Crystal record: Rb4HCl3 (Imma)

This crystal was modelled from Rb4HCl3 (P4/mmm; itself a randomly generated crystal) by rearranging the H and Cl atoms into a pattern of space group Imma.

Quantum ESPRESSO relaxed the cell in PBEsol, with PseudoDojo 0.4.1 norm-conserving PBEsol pseudopotentials, cutoffs of 50 Ry for the orbitals and 200 Ry for the density, and Gaussian smearing of 0.02 eV. That geometry also served for the hybrid HSE06 (VASP). A copy was also relaxed with the machine-learned potential PET-OMat-S.

Computing times, on virtual CPUs of a shared server
Method | k-points | One run
PBEsol (Quantum ESPRESSO) | 4×4×4 | 2.2 min on 8 CPUs
MS2 (VASP) | 4×4×4 | not given
HSE06 (VASP) | 2×2×2 | not given
PET-OMat-S | n/a | under 1 s on 1 CPU
One run is the wall time to compute the 16-atom cell from scratch, at fixed geometry with those k-points, plus any analysis of its bands, orbitals and charges, which differs between methods.

The crystal is orthorhombic (Imma). Its primitive cell in POSCAR format:
Rb4HCl3
1.0
4.5631 0 -4.5631
-4.5677 0 -4.5677
0.0023 12.7623 4.5654
H Cl Rb
2 6 8
Direct
0.2518 0.7518 0.5036
0.3732 0.3732 0.7464
0.7506 0.2506 0.5012
0.8744 0.8744 0.7488
0.1295 0.1295 0.2589
0.6224 0.6224 0.2447
0.0026 0.5026 0.0053
0.4955 0.9955 0.9911
0.1327 0.6327 0.2655
0.6228 0.1228 0.2456
0.2571 0.2571 0.5141
0.7483 0.7483 0.4966
0.3679 0.8679 0.7359
0.8767 0.3767 0.7534
0.0022 0.0022 0.0044
0.4923 0.4923 0.9845

At 0 K, PET-OMat-S finds no imaginary vibration in a supercell of 64 atoms.

Property | Method and value
Band gap (eV) | PBEsol gives 3.33, HSE06 gives 4.55
Formation energy (eV/atom) | PBEsol gives −1.535, PET-OMat-S gives −1.600
Volume per atom (Å³) | PBEsol gives 33.25, PET-OMat-S gives 35.78
Bulk modulus (GPa) | PET-OMat-S gives 13

In PBEsol the gap is indirect; the valence edge is mainly H s.